Relaxed point defects in NaLi2Ge3SeS5 (P-1)

Each is one defect in a periodic cell, named by the atoms that it adds and removes. Nearby atoms may have rearranged, and its site needn't be the most stable one. Unless it was free, the lattice is the bulk crystal's, which may come from another functional.

One Li vacancy (Ge36Li23Na12S60Se12, charge -1), relaxed in r2SCAN:
143
Lattice="-10.843 2.7085 -10.0055 -5.8919 -10.6362 10.0259 -12.9264 5.7464 10.02" pbc="T T T"
S -9.664 1.799 -7.589
S -13.257 2.963 -6.065
Na -8.778 1.374 -5.014
Na -15.53 1.491 -4.988
S -16.336 4.152 -4.369
S -11.08 -0.099 -3.926
Li -13.399 -1.654 -3.365
S -15.837 -2.805 -2.465
S -19.359 5.356 -2.489
S -7.907 0.957 -2.419
S -14.665 1.055 -2.411
Ge -9.962 0.431 -1.99
Ge -3.218 0.361 -1.973
Ge -16.729 0.55 -1.978
Li -15.306 3.502 -2.024
S -14.354 -5.961 -0.985
Ge -10.283 -1.743 -0.971
S -11.116 2.12 -1.003
S -17.834 2.285 -1.003
Ge -20.567 6.553 -0.974
Se -12.477 -2.415 -0.922
Ge -17.08 -1.618 -0.95
Na -0.058 0.014 0.021
Na -6.717 0.091 0.011
Na -13.553 0.16 0.018
Se -11.014 -5.425 0.943
Se -17.764 -5.329 0.944
Se -7.782 2.67 0.925
Se -14.493 2.798 0.924
Se -21.289 2.886 0.906
Ge -13.208 -6.106 0.988
S -9.137 -1.877 1.003
S -15.892 -1.685 0.985
Ge -9.971 1.99 0.968
Ge -16.692 2.126 0.981
S -19.395 6.416 0.983
Ge -10.286 -0.185 1.993
Ge -3.539 -0.249 1.998
Ge -17.085 -0.039 1.986
Li -4.915 -3.223 2.066
Li -11.703 -3.149 2.061
Li -21.943 5.13 2.072
Li -15.224 5.051 2.072
S -5.588 -0.812 2.44
S -12.338 -0.717 2.427
S -19.16 -0.37 2.425
S -7.658 -4.995 2.504
S -14.406 -4.914 2.515
S -11.173 3.186 2.492
S -17.862 3.361 2.514
Li -20.222 1.963 3.28
Li -10.097 -6.182 3.391
Li -16.911 -5.968 3.391
Li -6.83 1.884 3.38
Li -13.64 2.028 3.375
S -12.379 -7.761 3.926
S -9.168 0.341 3.931
S -22.651 0.51 3.933
S -15.918 0.457 3.917
Ge -7.023 -6.062 4.437
Ge -13.763 -6.006 4.428
Ge -20.517 -5.898 4.45
S -3.908 -3.898 4.43
S -10.67 -3.8 4.419
Ge -10.534 2.115 4.416
Ge -17.267 2.224 4.424
Ge -24.013 2.284 4.429
S -14.17 4.412 4.43
S -20.903 4.467 4.422
S -17.333 -3.73 4.565
Na -18.256 -1.095 4.928
Na -11.476 -1.138 5.003
Na -24.944 -0.962 5.022
S -8.75 -6.661 5.602
S -15.471 -6.627 5.611
Ge -5.641 -4.458 5.617
Ge -12.388 -4.397 5.605
Ge -19.102 -4.32 5.629
S -12.26 1.535 5.596
S -18.982 1.636 5.616
S -25.74 1.703 5.611
Ge -9.151 3.718 5.593
Ge -15.892 3.816 5.615
Ge -22.625 3.884 5.601
S -6.993 -2.669 6.068
S -20.503 -2.557 6.112
S -13.761 -2.631 6.092
S -17.266 5.579 6.109
Li -9.27 -4.261 6.621
Li -12.819 3.938 6.634
Li -19.536 3.991 6.639
Li -16.06 -4.244 6.667
Li -22.773 -4.116 6.659
S -11.742 -5.467 7.526
S -15.241 2.743 7.535
S -21.998 2.81 7.532
S -18.54 -5.421 7.584
S -17.342 -1.458 7.589
S -10.597 -1.547 7.573
S -24.083 -1.383 7.608
Li -17.972 0.964 7.945
Li -14.452 -7.243 7.965
Ge -12.639 -2.102 8.022
Ge -19.383 -2.012 8.036
Ge -26.139 -1.908 8.038
Li -11.249 0.879 7.974
Li -24.733 1.047 7.979
Li -7.716 -7.32 8.066
Se -8.425 -4.983 9.025
S -13.792 -0.418 9.025
S -20.54 -0.327 9.042
S -10.26 -8.596 9.052
Se -15.138 -4.963 9.108
Se -21.91 -4.831 9.132
Ge -12.947 -4.278 9.051
Ge -19.709 -4.179 9.078
Se -18.646 3.241 9.096
Se -11.92 3.183 9.073
Ge -16.454 3.927 9.059
Na -16.167 -2.359 10.005
Na -9.4 -2.408 9.973
Na -22.905 -2.251 10.043
Ge -9.087 -8.698 11.029
S -11.793 -4.418 11.015
S -18.551 -4.306 11.049
Ge -12.623 -0.539 10.987
Ge -19.381 -0.446 11.006
Se -17.186 0.226 10.963
S -15.321 3.784 11.034
Ge -12.929 -2.72 12.005
Ge -19.693 -2.615 12.038
Ge -26.44 -2.542 12.018
Li -14.331 -5.679 12.075
S -14.986 -3.243 12.438
S -10.399 -7.602 12.547
S -21.749 -3.137 12.473
S -13.828 0.646 12.516
Li -16.281 -0.521 13.414
S -18.573 -2.084 13.972
S -13.314 -6.341 14.443
Na -20.876 -3.569 15.049
S -16.409 -5.141 16.101
S -19.987 -4.008 17.607

One Na vacancy (Ge36Li24Na11S60Se12, charge -1), relaxed in r2SCAN:
143
Lattice="-10.843 2.7085 -10.0055 -5.8919 -10.6362 10.0259 -12.9264 5.7464 10.02" pbc="T T T"
S -9.712 1.845 -7.562
S -13.246 2.947 -6.066
Na -8.785 1.4 -5.024
S -16.339 4.162 -4.397
S -11.09 -0.089 -3.914
Li -13.381 -1.66 -3.368
S -15.822 -2.823 -2.488
S -19.362 5.391 -2.476
S -7.913 0.99 -2.428
S -14.669 1.074 -2.414
Ge -3.149 0.329 -1.971
Ge -9.96 0.447 -1.985
Ge -16.722 0.539 -1.984
Li -15.323 3.504 -2.048
S -14.255 -5.849 -1.041
Ge -10.275 -1.726 -0.963
Ge -17.041 -1.637 -0.972
S -11.119 2.135 -0.99
S -17.871 2.229 -0.986
Ge -20.628 6.559 -0.952
Se -12.472 -2.393 -0.916
Na -6.714 0.101 -0.008
Na -13.5 0.182 0.015
Na -20.248 0.267 0.019
Se -17.725 -5.31 0.901
Se -7.78 2.676 0.926
Se -14.527 2.764 0.943
Ge -13.216 -6.084 0.973
Se -11.009 -5.434 0.964
S -9.131 -1.857 1.011
S -15.879 -1.775 0.993
Ge -9.973 2.001 0.984
Ge -16.72 2.086 0.985
Se -21.271 2.842 0.974
S -19.441 6.446 1.003
Li -4.8 -3.154 1.976
Ge -3.507 -0.278 1.984
Ge -10.285 -0.172 2.009
Ge -17.032 -0.094 1.997
Li -21.973 5.204 1.999
Li -18.431 -3.088 2.052
Li -11.686 -3.146 2.07
Li -15.199 5.043 2.083
S -5.581 -0.751 2.427
S -12.338 -0.705 2.447
S -19.081 -0.635 2.433
S -7.68 -5.014 2.497
S -14.404 -4.878 2.511
S -11.178 3.198 2.503
S -17.929 3.271 2.507
Li -16.81 -6.194 3.276
Li -10.118 -6.172 3.399
Li -6.848 1.911 3.375
Li -13.619 2.017 3.403
Li -20.376 2.094 3.409
S -12.396 -7.725 3.915
S -15.909 0.426 3.931
S -9.162 0.36 3.939
S -22.661 0.513 3.956
Ge -7.024 -6.07 4.42
Ge -13.761 -5.973 4.42
Ge -20.504 -5.917 4.431
S -3.897 -3.879 4.427
S -10.655 -3.776 4.44
S -17.399 -3.726 4.426
Ge -10.539 2.13 4.437
Ge -17.279 2.197 4.43
Ge -24.032 2.286 4.447
S -14.183 4.384 4.432
S -20.921 4.472 4.433
Na -4.718 -1.214 5
Na -18.205 -1.068 5.007
Na -11.455 -1.111 5.033
Na -24.939 -0.967 5.041
S -8.741 -6.651 5.608
S -15.479 -6.563 5.609
Ge -5.63 -4.466 5.593
Ge -12.383 -4.376 5.61
Ge -19.122 -4.31 5.604
S -12.263 1.546 5.614
S -19.007 1.596 5.6
S -25.764 1.698 5.614
Ge -9.157 3.738 5.608
Ge -15.901 3.793 5.621
Ge -22.638 3.89 5.62
S -7 -2.692 6.083
S -13.752 -2.605 6.108
S -20.499 -2.54 6.101
S -17.266 5.545 6.125
Li -9.285 -4.273 6.631
Li -16.043 -4.196 6.637
Li -19.543 3.992 6.642
Li -22.814 -4.091 6.665
Li -12.851 4.02 6.764
S -11.733 -5.451 7.533
S -18.483 -5.378 7.538
S -15.259 2.697 7.53
S -21.983 2.835 7.543
S -17.323 -1.475 7.594
S -10.58 -1.543 7.608
S -24.082 -1.428 7.615
Li -14.463 -7.222 7.957
Ge -12.629 -2.084 8.042
Ge -19.377 -2.008 8.032
Li -11.232 0.91 7.987
Li -17.975 0.966 7.971
Li -7.686 -7.386 8.051
Ge -26.155 -1.903 8.057
Li -24.86 0.975 8.064
S -10.221 -8.627 9.037
S -13.783 -0.405 9.047
S -20.53 -0.323 9.03
Se -8.391 -5.019 9.066
Se -21.882 -4.855 9.115
Se -15.134 -4.943 9.097
Ge -12.942 -4.264 9.055
Ge -19.689 -4.18 9.056
Se -11.937 3.132 9.137
Se -18.654 3.253 9.078
Ge -16.447 3.903 9.067
Na -16.161 -2.362 10.027
Na -22.948 -2.281 10.049
Ge -9.034 -8.74 10.992
S -11.79 -4.407 11.025
S -18.543 -4.314 11.031
Ge -19.387 -0.452 11.004
Ge -12.62 -0.542 11.011
Se -17.189 0.214 10.957
S -15.405 3.668 11.081
Ge -12.94 -2.718 12.024
Ge -19.702 -2.626 12.025
Ge -26.513 -2.511 12.011
Li -14.338 -5.684 12.088
S -10.299 -7.571 12.516
S -14.992 -3.254 12.456
S -21.749 -3.169 12.469
S -13.84 0.643 12.528
Li -16.281 -0.52 13.409
S -18.573 -2.092 13.955
S -13.321 -6.342 14.437
Na -20.879 -3.578 15.065
S -16.414 -5.126 16.105
S -19.95 -4.027 17.603
